Relaxed structures from a DFT study of these cases:
- an inhibitor layer of acetic acid (bound by AcOH → C2H3O2* + ½ H2) on bare Ru(0001)
- a full inhibitor layer of acetic acid (bound by AcOH → C2H3O2* + ½ H2) on bare Ru(0001)

They can include metastable forms and reference structures, such as a clean host or a free molecule. Learned potentials proposed many of the starting structures, and made any amorphous part.

A slab (Ru100), relaxed in r2SCAN+rVV10 with the first 50 atoms held:
100
Lattice="13.485 0 0 -6.7425 11.6784 0 0 0 22.5" pbc="T T F"
Ru 0 1.557 6
Ru 2.697 1.557 6
Ru 5.394 1.557 6
Ru 8.091 1.557 6
Ru 10.788 1.557 6
Ru -1.349 3.893 6
Ru 1.348 3.893 6
Ru 4.045 3.893 6
Ru 6.742 3.893 6
Ru 9.439 3.893 6
Ru -2.697 6.229 6
Ru 0 6.229 6
Ru 2.697 6.229 6
Ru 5.394 6.229 6
Ru 8.091 6.229 6
Ru -4.046 8.564 6
Ru -1.349 8.564 6
Ru 1.348 8.564 6
Ru 4.045 8.564 6
Ru 6.742 8.564 6
Ru -5.394 10.9 6
Ru -2.697 10.9 6
Ru 0 10.9 6
Ru 2.697 10.9 6
Ru 5.394 10.9 6
Ru 1.348 0.779 8.126
Ru 4.045 0.779 8.126
Ru 6.742 0.779 8.126
Ru 9.439 0.779 8.126
Ru 12.136 0.779 8.126
Ru 0 3.114 8.126
Ru 2.697 3.114 8.126
Ru 5.394 3.114 8.126
Ru 8.091 3.114 8.126
Ru 10.788 3.114 8.126
Ru -1.349 5.45 8.126
Ru 1.348 5.45 8.126
Ru 4.045 5.45 8.126
Ru 6.742 5.45 8.126
Ru 9.439 5.45 8.126
Ru -2.697 7.786 8.126
Ru 0 7.786 8.126
Ru 2.697 7.786 8.126
Ru 5.394 7.786 8.126
Ru 8.091 7.786 8.126
Ru -4.046 10.121 8.126
Ru -1.349 10.121 8.126
Ru 1.348 10.121 8.126
Ru 4.045 10.121 8.126
Ru 6.742 10.121 8.126
Ru -0.001 1.558 10.254
Ru 2.696 1.558 10.254
Ru 5.393 1.558 10.254
Ru 8.09 1.558 10.254
Ru 10.787 1.558 10.254
Ru -1.349 3.893 10.254
Ru 1.348 3.893 10.254
Ru 4.045 3.893 10.254
Ru 6.742 3.893 10.254
Ru 9.439 3.893 10.254
Ru -2.698 6.229 10.254
Ru -0.001 6.229 10.253
Ru 2.696 6.229 10.254
Ru 5.393 6.229 10.254
Ru 8.09 6.229 10.254
Ru -4.046 8.564 10.254
Ru -1.35 8.565 10.254
Ru 1.348 8.565 10.254
Ru 4.045 8.565 10.254
Ru 6.741 8.565 10.254
Ru -5.395 10.9 10.254
Ru -2.698 10.9 10.254
Ru -0.001 10.901 10.254
Ru 2.696 10.9 10.254
Ru 5.393 10.901 10.254
Ru 1.349 0.778 12.306
Ru 4.045 0.779 12.306
Ru 6.743 0.779 12.306
Ru 9.439 0.778 12.306
Ru 12.136 0.779 12.306
Ru -0.001 3.115 12.306
Ru 2.697 3.114 12.306
Ru 5.394 3.114 12.306
Ru 8.09 3.115 12.306
Ru 10.788 3.115 12.306
Ru -1.349 5.45 12.306
Ru 9.439 5.45 12.306
Ru 1.348 5.451 12.306
Ru 4.045 5.45 12.306
Ru 6.743 5.45 12.306
Ru -2.697 7.786 12.305
Ru 0.001 7.785 12.306
Ru 2.696 7.786 12.306
Ru 5.395 7.786 12.306
Ru 8.09 7.786 12.306
Ru -4.046 10.122 12.306
Ru -1.349 10.121 12.305
Ru 1.349 10.121 12.306
Ru 4.045 10.122 12.306
Ru 6.744 10.121 12.306

A slab (C22H33O22Ru100), relaxed in r2SCAN+rVV10 with the first 50 atoms held:
177
Lattice="13.485 0 0 -6.7425 11.6784 0 0 0 22.5" pbc="T T F"
Ru 0 1.557 6
Ru 2.697 1.557 6
Ru 5.394 1.557 6
Ru 8.091 1.557 6
Ru 10.788 1.557 6
Ru -1.349 3.893 6
Ru 1.348 3.893 6
Ru 4.045 3.893 6
Ru 6.742 3.893 6
Ru 9.439 3.893 6
Ru -2.697 6.229 6
Ru 0 6.229 6
Ru 2.697 6.229 6
Ru 5.394 6.229 6
Ru 8.091 6.229 6
Ru -4.046 8.564 6
Ru -1.349 8.564 6
Ru 1.348 8.564 6
Ru 4.045 8.564 6
Ru 6.742 8.564 6
Ru -5.394 10.9 6
Ru -2.697 10.9 6
Ru 0 10.9 6
Ru 2.697 10.9 6
Ru 5.394 10.9 6
Ru 1.348 0.779 8.126
Ru 4.045 0.779 8.126
Ru 6.742 0.779 8.126
Ru 9.439 0.779 8.126
Ru 12.136 0.779 8.126
Ru 0 3.114 8.126
Ru 2.697 3.114 8.126
Ru 5.394 3.114 8.126
Ru 8.091 3.114 8.126
Ru 10.788 3.114 8.126
Ru -1.349 5.45 8.126
Ru 1.348 5.45 8.126
Ru 4.045 5.45 8.126
Ru 6.742 5.45 8.126
Ru 9.439 5.45 8.126
Ru -2.697 7.786 8.126
Ru 0 7.786 8.126
Ru 2.697 7.786 8.126
Ru 5.394 7.786 8.126
Ru 8.091 7.786 8.126
Ru -4.046 10.121 8.126
Ru -1.349 10.121 8.126
Ru 1.348 10.121 8.126
Ru 4.045 10.121 8.126
Ru 6.742 10.121 8.126
Ru 0.004 1.562 10.248
Ru -2.704 6.228 10.25
Ru 2.69 6.225 10.25
Ru 5.388 6.225 10.248
Ru -4.045 8.557 10.247
Ru 4.047 8.565 10.243
Ru 6.746 8.562 10.243
Ru -5.394 10.899 10.244
Ru 5.396 10.907 10.241
Ru 2.702 1.553 10.258
Ru 5.399 1.553 10.262
Ru 8.089 1.555 10.26
Ru 10.79 1.561 10.261
Ru -1.349 3.892 10.258
Ru 1.352 3.897 10.256
Ru 4.052 3.89 10.253
Ru 6.747 3.895 10.262
Ru 9.438 3.889 10.268
Ru -0.002 6.23 10.254
Ru 8.087 6.227 10.255
Ru -1.35 8.566 10.259
Ru 1.352 8.567 10.254
Ru -2.698 10.895 10.26
Ru -0.004 10.898 10.263
Ru 2.698 10.902 10.259
Ru 5.428 7.802 12.245
Ru 6.729 10.089 12.249
Ru 1.35 0.738 12.289
Ru 6.772 0.748 12.306
Ru 4.064 0.783 12.305
Ru 9.484 0.79 12.308
Ru 12.14 0.776 12.287
Ru 0.035 3.11 12.294
Ru 2.677 3.121 12.291
Ru 5.393 3.083 12.302
Ru 8.096 3.125 12.305
Ru 10.818 3.141 12.311
Ru -1.371 5.445 12.283
Ru 4.047 5.449 12.284
Ru 1.338 5.482 12.302
Ru 6.689 5.489 12.313
Ru 9.393 5.453 12.309
Ru -2.704 7.79 12.295
Ru 0.024 7.775 12.291
Ru 2.74 7.806 12.289
Ru 8.066 7.795 12.27
Ru -4.097 10.114 12.292
Ru -1.378 10.092 12.311
Ru 1.342 10.133 12.3
Ru 4.075 10.094 12.287
O 12.01 0.741 14.344
O -1.45 5.332 14.334
O 4.147 5.47 14.342
O 0.169 7.642 14.344
O 1.316 0.473 14.361
O 6.93 0.552 14.364
O 9.764 0.823 14.376
O 4.176 0.925 14.378
O 5.306 2.871 14.363
O 0.252 3.068 14.359
O 2.49 3.118 14.354
O 8.135 3.322 14.353
O 11.009 3.342 14.403
O 9.129 5.342 14.383
O 1.296 5.703 14.373
O 6.381 5.652 14.413
O -2.671 7.94 14.351
O 3.011 7.951 14.373
O -1.549 9.889 14.374
O 4.194 9.852 14.369
O -4.417 10.152 14.372
O 1.286 10.275 14.375
C 10.897 0.801 14.933
C 4.766 1.888 14.942
C 1.373 3.04 14.932
C -1.917 4.335 14.944
C 8.566 4.352 14.936
C 0.78 6.707 14.931
C -2.136 8.922 14.935
C 3.652 8.869 14.947
C -5.001 11.118 14.941
C 0.741 11.259 14.945
C 5.242 5.546 14.954
C 10.928 0.819 16.433
C 4.841 1.88 16.442
C 1.393 2.905 16.427
C -1.79 4.385 16.439
C 8.421 4.359 16.431
C 0.885 6.827 16.424
C 3.838 8.779 16.437
C -2.194 8.945 16.435
C -5.242 11.006 16.42
C 0.725 11.279 16.445
C 5.177 5.53 16.456
H 5.875 2.046 16.743
H 2.124 2.151 16.707
H 7.449 3.95 16.691
H -0.742 4.538 16.686
H 1.142 7.855 16.675
H 4.866 9.042 16.692
H -5.295 9.958 16.711
H -6.161 11.529 16.681
H 7.808 0.573 16.799
H 4.486 0.933 16.843
H 11.87 1.242 16.779
H 10.083 1.384 16.823
H 0.413 2.621 16.801
H 4.235 2.696 16.835
H 5.524 4.56 16.807
H -2.35 5.245 16.81
H 8.541 5.362 16.833
H 4.15 5.669 16.785
H 1.635 6.144 16.816
H 3.6 7.785 16.798
H -2.882 8.186 16.801
H -1.193 8.757 16.827
H -2.507 9.934 16.771
H -0.302 11.136 16.782
H 4.115 11.471 16.797
H 11.339 3.474 16.908
H 9.177 3.701 16.86
H 1.698 3.855 16.871
H 5.831 6.294 16.877
H -0.084 6.605 16.873
H 3.179 9.497 16.927
H 1.347 10.487 16.853
H -4.413 11.474 16.957
